Relaxed crystal structures

Th6NiC4 (Cmcm), relaxed in r2SCAN:
{"group": "Cmcm", "cell": {"a": 3.774, "b": 12.471, "c": 19.607}, "sites": [["Th", "4a", 0, 0, 0], ["Th", "4c", 0, 0.163, 0.25], ["Th", "8f", 0, 0.2772, 0.5798], ["Th", "8f", 0, 0.4519, 0.1568], ["Ni", "4c", 0, 0.8247, 0.25], ["C", "8f", 0, 0.0825, 0.1256], ["C", "8f", 0, 0.3587, 0.041]]}

Th3B2C3 (P2/m), relaxed in r2SCAN:
{"group": "P2/m", "cell": {"a": 3.745, "b": 3.795, "c": 9.248, "beta": 99.74}, "sites": [["Th", "1a", 0, 0, 0], ["Th", "2n", 0.3804, 0.5, 0.6983], ["B", "2m", 0.1375, 0, 0.4396], ["C", "1e", 0.5, 0.5, 0], ["C", "2m", 0.1146, 0, 0.2757]]}

Th2CuC2 (I4/mmm), relaxed in r2SCAN:
{"group": "I4/mmm", "cell": {"a": 3.808, "c": 12.382}, "sites": [["Th", "4e", 0, 0, 0.351], ["Cu", "2a", 0, 0, 0], ["C", "4e", 0, 0, 0.1575]]}

Th5C4 (R-3m), relaxed in r2SCAN:
{"group": "R-3m", "cell": {"a": 3.773, "c": 47.101}, "sites": [["Th", "3a", 0, 0, 0], ["Th", "6c", 0, 0, 0.2041], ["Th", "6c", 0, 0, 0.3982], ["C", "6c", 0, 0, 0.1026], ["C", "6c", 0, 0, 0.2991]]}

Th3SnC (Cmcm), relaxed in r2SCAN:
{"group": "Cmcm", "cell": {"a": 3.983, "b": 12.775, "c": 10.323}, "sites": [["Th", "4c", 0, 0.0454, 0.25], ["Th", "8f", 0, 0.3717, 0.0425], ["Sn", "4c", 0, 0.7517, 0.25], ["C", "4a", 0, 0, 0]]}

Th3HgC (Pm-3m), relaxed in r2SCAN:
{"group": "Pm-3m", "cell": {"a": 5.071}, "sites": [["Th", "3c", 0, 0.5, 0.5], ["Hg", "1a", 0, 0, 0], ["C", "1b", 0.5, 0.5, 0.5]]}

Th5C (R-3m), relaxed in r2SCAN:
{"group": "R-3m", "cell": {"a": 3.602, "c": 45.025}, "sites": [["Th", "3a", 0, 0, 0], ["Th", "6c", 0, 0, 0.2002], ["Th", "6c", 0, 0, 0.3978], ["C", "3b", 0, 0, 0.5]]}
